Relaxed surfaces of InAsO4 (Pbcn)

Miller indices refer to the conventional cell with roughly a = 4.7 Å, b = 11.7 Å, c = 4.7 Å. A slab's termination, or an adsorbate's site, needn't be the most stable one. Unless it was free, the lattice is the bulk crystal's, which may come from another functional.

A (111) slab (16 As, 16 In and 64 O atoms), relaxed in r2SCAN+rVV10:
96
Lattice="6.6967 0 0 3.3333 12.1715 0 0 0 26.8048" pbc="T T F"
O 4.456 3.927 7.166
O 7.171 7.324 7.512
O 4.544 7.386 7.534
O 2.399 2.257 7.593
O 9.436 11.621 7.622
O 6.966 9.809 7.939
As 4.018 2.588 8.133
As 5.795 8.42 8.107
O 5.874 2.053 8.191
In 7.58 3.438 8.407
O 2.087 5.33 8.377
In 9.137 9.678 8.385
O 4.602 9.724 8.472
In 4.246 5.53 8.574
O 4.018 0.763 8.794
O 6.362 5.167 8.95
In 5.845 11.429 8.931
As 5.826 0.386 9.045
As 7.586 6.455 9.003
O 2.216 7.8 9.356
O 0.917 0.566 9.535
O 3.892 3.411 9.632
O 6.186 7.756 9.688
O 8.823 11.054 10.002
O 1.094 3.034 10.444
O 3.868 6.284 10.688
O 5.739 1.325 10.772
O 7.922 6.215 10.815
O 6.091 10.718 10.884
As 0.796 1.475 11.224
As 2.529 7.548 11.151
O 3.73 8.854 11.258
O 2.592 1.098 11.449
In 4.184 2.593 11.554
In 5.858 8.653 11.595
O 5.427 4.388 11.808
O 8.001 8.679 11.763
In 9.186 10.49 12.04
In 7.549 4.455 12.08
O 4.054 11.98 12.121
O 2.977 4.255 12.311
As 4.2 5.538 12.332
As 5.833 11.629 12.382
O 7.266 2.35 12.746
O 5.531 6.834 12.653
O 2.846 6.797 12.789
O 7.614 11.794 12.777
O 5.575 10.083 13.203
O 4.455 2.089 13.602
O 2.416 0.378 14.028
O 7.184 5.374 14.015
O 2.764 9.821 14.059
O 4.499 5.337 14.152
As 4.197 0.543 14.423
As 5.83 6.634 14.472
O 7.053 7.916 14.494
O 5.976 0.192 14.684
In 2.481 7.716 14.725
In 0.844 1.681 14.765
O 2.029 3.493 15.042
O 4.603 7.784 14.996
In 4.172 3.519 15.21
In 5.846 9.578 15.251
O 7.438 11.073 15.356
O 6.3 3.317 15.547
As 9.234 10.697 15.581
As 7.501 4.624 15.654
O 3.938 1.454 15.92
O 2.108 5.957 15.99
O 4.29 10.847 16.033
O 6.162 5.888 16.117
O 8.936 9.137 16.361
O 1.207 1.117 16.803
O 3.844 4.416 17.117
O 6.138 8.761 17.173
O 9.113 11.605 17.27
O 7.814 4.371 17.449
As 2.443 5.717 17.802
As 4.203 11.785 17.76
In 4.185 0.743 17.874
O 3.668 7.005 17.855
O 6.012 11.409 18.011
In 5.784 6.641 18.231
O 5.428 2.448 18.333
In 0.893 2.494 18.419
O 7.943 6.841 18.428
In 2.45 8.734 18.398
O 4.156 10.118 18.613
As 4.235 3.751 18.698
As 6.012 9.583 18.672
O 3.063 2.363 18.866
O 0.594 0.551 19.183
O 7.631 9.914 19.212
O 2.859 4.847 19.293
O 5.486 4.785 19.271
O 5.574 8.245 19.639

A (010) slab (4 As, 4 In and 16 O atoms), relaxed in r2SCAN+rVV10:
24
Lattice="4.7246 0 0 0 4.7459 0 0 0 24.9806" pbc="T T F"
O 3.673 2.424 7.002
O 1.052 4.694 7.002
As 0 3.559 7.658
In 2.362 1.186 8.45
O 0.97 2.711 8.813
O 3.755 4.408 8.813
O 1.359 0.455 10.371
O 3.366 1.918 10.371
In 0 3.559 10.63
As 2.362 1.186 11.615
O 1.335 2.643 11.995
O 3.389 4.476 11.995
O 1.335 0.27 12.986
O 3.389 2.103 12.986
As 2.362 3.559 13.366
In 0 1.186 14.35
O 1.359 2.828 14.609
O 3.366 4.291 14.609
O 0.97 0.338 16.167
O 3.755 2.035 16.167
In 2.362 3.559 16.531
As 0 1.186 17.322
O 3.673 0.051 17.979
O 1.052 2.322 17.979

A (101) slab (16 As, 16 In and 64 O atoms), relaxed in r2SCAN+rVV10:
96
Lattice="6.6967 0 0 0 11.7019 0 0 0 28.4934" pbc="T T F"
O 6.034 9.663 7.252
O 3.652 7.952 7.991
O 4.049 11.225 8.065
O 3.809 5.446 8.257
O 1.178 5.557 8.292
In 5.827 7.902 8.434
As 2.456 6.691 8.532
O 1.279 8.062 8.483
In 2.548 9.832 8.509
As 5.673 10.795 8.503
O 1.224 2.141 8.749
O 0.841 11.205 8.673
O 5.723 0.659 9.552
O 5.409 3.767 9.615
In 0.881 3.978 9.759
O 5.505 9.611 9.761
As 0.864 0.942 9.917
As 4.226 5.047 9.934
O 5.572 6.409 9.905
In 4.188 2.01 10.144
O 2.861 6.494 10.235
O 2.998 3.807 10.259
O 2.623 0.548 10.364
O 2.734 9.631 10.582
O 0.552 2.141 11.187
O 0.718 11.227 11.368
O 0.415 7.931 11.465
O 0.525 5.304 11.584
O 4.583 5.291 11.735
As 5.898 6.662 11.703
In 5.912 9.742 11.829
As 2.464 10.929 11.755
In 2.546 7.869 11.852
O 4.685 7.915 12.009
O 4.274 11.195 12.071
O 4.497 2.103 12.207
O 2.228 9.688 13.008
O 2.418 0.586 13.052
O 2.083 3.774 13.147
In 0.808 1.986 13.31
O 2.2 6.373 13.328
As 4.201 0.82 13.396
In 4.209 3.932 13.393
As 0.868 5.033 13.361
O 6.213 6.363 13.481
O 5.972 0.513 13.741
O 6.339 3.783 13.667
O 6.104 9.602 13.906
O 3.956 2.1 14.587
O 3.721 7.919 14.827
O 4.088 11.189 14.753
O 3.847 5.339 15.013
As 2.495 6.669 15.132
In 5.851 7.77 15.1
As 5.859 10.882 15.097
O 1.164 5.328 15.165
In 2.555 9.716 15.184
O 1.28 7.928 15.346
O 0.946 11.115 15.441
O 1.135 2.014 15.486
O 5.563 9.599 16.287
O 5.786 0.507 16.423
O 5.376 3.787 16.485
In 0.818 3.833 16.642
As 0.9 0.773 16.739
In 4.149 1.96 16.665
As 4.162 5.04 16.79
O 5.477 6.41 16.758
O 2.839 6.398 16.91
O 2.948 3.771 17.028
O 2.646 0.475 17.125
O 2.812 9.561 17.306
O 0.63 2.071 17.911
O 0.741 11.154 18.13
O 0.366 7.895 18.235
O 0.503 5.208 18.258
In 5.872 9.692 18.35
O 4.488 5.293 18.588
As 5.834 6.655 18.56
As 2.5 10.76 18.577
O 4.555 2.091 18.733
In 2.482 7.724 18.734
O 4.652 7.935 18.878
O 4.337 11.043 18.941
O 2.14 9.561 19.744
O 2.523 0.497 19.82
As 4.387 0.907 19.99
In 0.815 1.869 19.985
O 2.084 3.64 20.01
As 0.908 5.011 19.961
In 4.233 3.8 20.059
O 2.185 6.145 20.201
O 6.251 6.255 20.236
O 6.011 0.476 20.428
O 6.408 3.75 20.502
O 4.026 2.039 21.241

A (110) slab (12 As, 12 In and 48 O atoms), relaxed in r2SCAN+rVV10:
72
Lattice="4.7459 0 0 0 12.6197 0 0 0 27.1033" pbc="T T F"
O 3.402 4.72 6.741
O 3.717 11.03 6.741
O 4.063 1.784 7.379
O 3.055 8.094 7.379
As 3.392 3.312 7.716
As 3.727 9.622 7.716
O 1.808 2.93 8.133
O 0.565 9.24 8.133
In 3.481 6.231 8.341
In 3.638 12.54 8.341
O 4.108 4.144 9.064
O 3.01 10.453 9.064
O 1.757 5.74 9.49
O 0.616 12.05 9.49
In 1.221 3.62 9.976
In 1.152 9.93 9.976
O 2.718 0.791 10.174
O 4.401 7.101 10.174
O 0.32 1.768 10.609
O 2.053 8.078 10.609
As 1.212 0.162 11.001
As 1.161 6.471 11.001
O 2.869 3.189 11.257
O 4.25 9.499 11.257
O 0.538 4.913 11.551
O 1.835 11.223 11.551
As 3.587 1.635 11.673
As 3.532 7.945 11.673
O 2.675 6.306 12.04
O 4.444 12.615 12.04
O 2.086 0.981 12.481
O 0.286 7.291 12.481
In 3.599 4.49 12.823
In 3.52 10.8 12.823
O 4.281 2.4 13.108
O 2.838 8.71 13.108
O 1.908 3.909 13.995
O 0.465 10.219 13.995
In 1.226 1.82 14.28
In 1.147 8.13 14.28
O 4.459 5.329 14.622
O 2.659 11.639 14.622
O 0.302 0.004 15.064
O 2.071 6.314 15.064
As 1.214 4.675 15.431
As 1.159 10.985 15.431
O 2.911 1.397 15.552
O 4.208 7.707 15.552
O 0.496 3.121 15.846
O 1.877 9.431 15.846
As 3.585 6.148 16.103
As 3.534 12.458 16.103
O 2.693 4.542 16.494
O 4.426 10.852 16.494
O 0.345 5.519 16.93
O 2.028 11.828 16.93
In 3.593 2.69 17.128
In 3.525 9 17.128
O 4.13 0.57 17.614
O 2.989 6.88 17.614
O 1.735 2.166 18.04
O 0.637 8.476 18.04
In 1.108 0.079 18.762
In 1.265 6.389 18.762
O 4.181 3.38 18.97
O 2.938 9.69 18.97
As 1.019 2.998 19.387
As 1.354 9.308 19.387
O 1.69 4.526 19.724
O 0.682 10.836 19.724
O 1.029 1.59 20.362
O 1.344 7.899 20.362

A (010) slab (8 As, 8 In and 32 O atoms), relaxed in r2SCAN+rVV10 with the first 30 atoms held:
48
Lattice="4.7246 0 0 0 4.7459 0 0 0 36.6825" pbc="T T F"
As 2.362 1.186 11.671
O 1.348 2.68 11.96
O 3.376 4.438 11.96
O 1.348 0.307 13.021
O 3.376 2.065 13.021
As 2.362 3.559 13.309
In 0 1.186 14.464
O 1.319 2.882 14.567
O 3.405 4.237 14.567
O 1.043 0.509 16.265
O 3.681 1.864 16.265
In 2.362 3.559 16.368
As 0 1.186 17.522
O 1.014 2.68 17.811
O 3.71 4.438 17.811
O 1.014 0.307 18.872
O 3.71 2.065 18.872
As 0 3.559 19.16
In 2.362 1.186 20.314
O 1.043 2.882 20.418
O 3.681 4.237 20.418
O 1.319 0.509 22.116
O 3.405 1.864 22.116
In 0 3.559 22.219
As 2.362 1.186 23.373
O 1.348 2.68 23.662
O 3.376 4.438 23.662
O 1.348 0.307 24.723
O 3.376 2.065 24.723
As 2.362 3.559 25.011
O 3.672 2.418 7
O 1.052 4.701 7
As 0 3.559 7.638
In 2.362 1.186 8.488
O 0.972 2.716 8.802
O 3.753 4.402 8.802
O 1.349 0.473 10.406
O 3.375 1.9 10.406
In 0 3.559 10.595
In 0 1.186 26.087
O 1.349 2.846 26.277
O 3.375 4.272 26.277
O 0.972 0.343 27.88
O 3.753 2.029 27.88
In 2.362 3.559 28.195
As 0 1.186 29.044
O 3.672 0.045 29.682
O 1.052 2.328 29.682
